Relaxed surfaces of AgBr (Fm-3m)

Miller indices refer to the conventional cell with roughly a = 5.8 Å. A slab's termination, or an adsorbate's site, needn't be the most stable one. Unless it was free, the lattice is the bulk crystal's, which may come from another functional.

A (100) slab (10 Ag and 10 Br atoms), relaxed in r2SCAN:
20
Lattice="4.0913 0 0 0 8.1826 0 0 0 25.9719" pbc="T T F"
Br 1.635 2.003 7.062
Br 2.423 6.094 7.062
Ag 3.857 3.868 7.343
Ag 0.202 7.959 7.343
Ag 2.041 2.151 10.008
Ag 2.018 6.242 10.008
Br 3.969 0.106 10.143
Br 0.089 4.198 10.143
Ag 4.075 0.097 12.995
Br 2.029 2.142 12.994
Ag 4.074 4.188 12.995
Br 2.029 6.233 12.994
Br 0.087 0.102 15.845
Br 3.971 4.193 15.845
Ag 2.018 2.146 15.976
Ag 2.04 6.237 15.976
Ag 0.2 3.868 18.648
Ag 3.858 7.959 18.648
Br 2.423 2.002 18.925
Br 1.636 6.093 18.925

A (211) slab (13 Ag and 13 Br atoms), relaxed in r2SCAN:
26
Lattice="4.0913 0 0 0 10.0216 0 0 0 28.5727" pbc="T T F"
Br 0 5.895 6.647
Br 2.046 2.233 7.861
Ag 2.046 6.562 8.22
Ag 0 4.144 8.641
Ag 0 1.213 9.238
Br 0 8.439 9.536
Br 2.046 5.032 10.682
Ag 2.046 9.897 10.852
Ag 0 6.66 11.862
Br 0 1.675 11.973
Ag 2.046 3.436 13.015
Br 2.046 8.287 13.17
Ag 0 0 14.286
Br 0 5.011 14.286
Br 2.046 1.735 15.403
Ag 2.046 6.585 15.558
Br 0 8.346 16.6
Ag 0 3.361 16.711
Ag 2.046 0.125 17.72
Br 2.046 4.99 17.891
Br 0 1.583 19.036
Ag 0 8.808 19.335
Ag 0 5.878 19.932
Ag 2.046 3.46 20.353
Br 2.046 7.788 20.712
Br 0 4.126 21.926

A (331) slab (24 Ag and 24 Br atoms), relaxed in r2SCAN with the first 22 atoms held:
48
Lattice="8.1826 0 0 2.0456 8.9168 0 0 0 30.3287" pbc="T T F"
Ag 4.091 0.939 11.846
Ag 8.183 0.939 11.846
Br 2.046 7.04 12.51
Br 6.137 7.04 12.51
Ag 2.046 4.224 13.173
Ag 6.137 4.224 13.173
Br 2.046 1.408 13.837
Br 6.137 1.408 13.837
Ag 4.091 7.509 14.501
Ag 8.183 7.509 14.501
Br 4.091 4.693 15.164
Br 8.183 4.693 15.164
Ag 4.091 1.877 15.828
Ag 8.183 1.877 15.828
Br 2.046 7.978 16.492
Br 6.137 7.978 16.492
Ag 2.046 5.162 17.155
Ag 6.137 5.162 17.155
Br 2.046 2.347 17.819
Br 6.137 2.347 17.819
Ag 4.091 8.447 18.483
Ag 8.183 8.447 18.483
Br 4.741 2.717 7.165
Br 5.882 6.622 7.782
Ag 4.214 0.273 7.864
Br 1.872 5.72 8.047
Ag 2.583 3.305 8.835
Ag 6.209 3.242 9.237
Ag 7.918 6.331 9.679
Br 2.059 0.775 9.807
Ag 2.497 7.503 9.846
Br 6.177 0.29 9.98
Ag 5.046 6.066 10.179
Br 8.032 3.857 11.02
Br 4.016 3.801 11.261
Br 8.258 5.585 19.067
Br 4.242 5.529 19.309
Ag 7.228 3.32 20.15
Br 4.051 0.179 20.348
Ag 1.594 1.883 20.483
Br 2.033 8.611 20.522
Ag 4.355 3.056 20.649
Ag 6.065 6.144 21.092
Ag 1.509 6.081 21.494
Br 2.219 3.666 22.281
Ag 6.014 0.196 22.464
Br 6.391 2.764 22.547
Br 7.533 6.669 23.163

A (311) slab (18 Ag and 18 Br atoms), relaxed in r2SCAN with the first 18 atoms held:
36
Lattice="7.0863 0 0 2.3621 7.8342 0 0 0 30.1008" pbc="T T F"
Br 3.543 3.205 11.561
Br 4.724 7.122 11.561
Ag 4.724 0.712 12.434
Ag 5.905 4.629 12.434
Br 7.086 2.137 13.306
Br 8.267 6.054 13.306
Ag 2.362 3.561 14.178
Ag 3.543 7.478 14.178
Br 3.543 1.068 15.05
Br 4.724 4.985 15.05
Ag 5.905 2.493 15.923
Ag 7.086 6.41 15.923
Br 0 0 16.795
Br 1.181 3.917 16.795
Ag 2.362 1.424 17.667
Ag 3.543 5.342 17.667
Br 4.724 2.849 18.539
Br 5.905 6.766 18.539
Br 4.262 5.135 7.195
Br 2.359 1.244 7.958
Ag 2.898 6.957 8.353
Ag 2.749 3.765 8.844
Ag 5.864 6.697 8.915
Br 5.821 0.373 9.73
Br 7.192 4.371 9.82
Ag 1.16 1.774 10.504
Ag 2.331 5.76 10.832
Ag 7.118 4.211 19.269
Ag 5.926 0.363 19.597
Br 2.256 5.6 20.281
Br 1.266 1.764 20.371
Ag 3.584 3.274 21.186
Ag 6.699 6.206 21.257
Ag 6.551 3.014 21.747
Br 4.727 0.893 22.143
Br 5.187 4.836 22.906
